Relaxed structures: V7Al

In V7Al, every V atom was replaced by Ti, Mo or Ta. Each began in the structure of V7Al, and the atoms and the lattice relaxed within its symmetry.

V7Al (Cmmm), relaxed in N12 (VASP):
{"group": "Cmmm", "cell": {"a": 5.985, "b": 8.55, "c": 4.097}, "sites": [["Al", "2b", 0, 0.5, 0], ["V", "2a", 0, 0, 0], ["V", "4e", 0.25, 0.25, 0], ["V", "4h", 0.2279, 0, 0.5], ["V", "4j", 0, 0.2621, 0.5]]}

V7Al (Cmmm), relaxed in HSE06 (our DFT code):
{"group": "Cmmm", "cell": {"a": 6.016, "b": 8.77, "c": 4.042}, "sites": [["Al", "2b", 0, 0.5, 0], ["V", "2a", 0, 0, 0], ["V", "4e", 0.25, 0.25, 0], ["V", "4h", 0.216, 0, 0.5], ["V", "4j", 0, 0.2573, 0.5]]}

Ti7Al (P4/mmm), relaxed in PBEsol (our DFT code):
{"group": "P4/mmm", "cell": {"a": 5.819, "c": 3.885}, "sites": [["Al", "1c", 0.5, 0.5, 0], ["Ti", "1a", 0, 0, 0], ["Ti", "2f", 0, 0.5, 0], ["Ti", "4k", 0.2499, 0.2499, 0.5]]}

Ti7Al (started in P4/mmm), relaxed in r2SCAN (our DFT code):
{"group": "Cmmm", "cell": {"a": 8.292, "b": 8.298, "c": 3.95}, "sites": [["Al", "2b", 0, 0.5, 0], ["Ti", "2a", 0, 0, 0], ["Ti", "4e", 0.25, 0.25, 0], ["Ti", "4h", 0.2494, 0, 0.5], ["Ti", "4j", 0, 0.2493, 0.5]]}

Mo7Al (Cmmm), relaxed in r2SCAN (our DFT code):
{"group": "Cmmm", "cell": {"a": 6.35, "b": 8.816, "c": 4.419}, "sites": [["Al", "2b", 0, 0.5, 0], ["Mo", "2a", 0, 0, 0], ["Mo", "4e", 0.25, 0.25, 0], ["Mo", "4h", 0.2423, 0, 0.5], ["Mo", "4j", 0, 0.2589, 0.5]]}

Mo7Al (Cmmm), relaxed in HSE06 (our DFT code):
{"group": "Cmmm", "cell": {"a": 6.33, "b": 8.783, "c": 4.39}, "sites": [["Al", "2b", 0, 0.5, 0], ["Mo", "2a", 0, 0, 0], ["Mo", "4e", 0.25, 0.25, 0], ["Mo", "4h", 0.2411, 0, 0.5], ["Mo", "4j", 0, 0.2595, 0.5]]}

Ta7Al (Cmmm), relaxed in N12 (VASP):
{"group": "Cmmm", "cell": {"a": 6.524, "b": 9.23, "c": 4.598}, "sites": [["Al", "2b", 0, 0.5, 0], ["Ta", "2a", 0, 0, 0], ["Ta", "4e", 0.25, 0.25, 0], ["Ta", "4h", 0.2428, 0, 0.5], ["Ta", "4j", 0, 0.2571, 0.5]]}

Ta7Al (Cmmm), relaxed in r2SCAN (our DFT code):
{"group": "Cmmm", "cell": {"a": 6.581, "b": 9.268, "c": 4.643}, "sites": [["Al", "2b", 0, 0.5, 0], ["Ta", "2a", 0, 0, 0], ["Ta", "4e", 0.25, 0.25, 0], ["Ta", "4h", 0.237, 0, 0.5], ["Ta", "4j", 0, 0.2566, 0.5]]}

Ta7Al (Cmmm), relaxed in HSE06 (our DFT code):
{"group": "Cmmm", "cell": {"a": 6.583, "b": 9.272, "c": 4.663}, "sites": [["Al", "2b", 0, 0.5, 0], ["Ta", "2a", 0, 0, 0], ["Ta", "4e", 0.25, 0.25, 0], ["Ta", "4h", 0.2301, 0, 0.5], ["Ta", "4j", 0, 0.2579, 0.5]]}

Ta7Al (Cmmm), held on the lattice of V7Al, relaxed in PBEsol (our DFT code):
{"group": "Cmmm", "cell": {"a": 5.999, "b": 8.494, "c": 4.133}, "sites": [["Al", "2b", 0, 0.5, 0], ["Ta", "2a", 0, 0, 0], ["Ta", "4e", 0.25, 0.25, 0], ["Ta", "4h", 0.2454, 0, 0.5], ["Ta", "4j", 0, 0.2585, 0.5]]}

Ta7Al (Cmmm), held on the lattice of V7Al, relaxed in r2SCAN (our DFT code):
{"group": "Cmmm", "cell": {"a": 6.035, "b": 8.576, "c": 4.159}, "sites": [["Al", "2b", 0, 0.5, 0], ["Ta", "2a", 0, 0, 0], ["Ta", "4e", 0.25, 0.25, 0], ["Ta", "4h", 0.2452, 0, 0.5], ["Ta", "4j", 0, 0.2587, 0.5]]}

Ta7Al (Cmmm), held on the lattice of V7Al, relaxed in HSE06 (our DFT code):
{"group": "Cmmm", "cell": {"a": 6.016, "b": 8.767, "c": 4.043}, "sites": [["Al", "2b", 0, 0.5, 0], ["Ta", "2a", 0, 0, 0], ["Ta", "4e", 0.25, 0.25, 0], ["Ta", "4h", 0.2459, 0, 0.5], ["Ta", "4j", 0, 0.2592, 0.5]]}
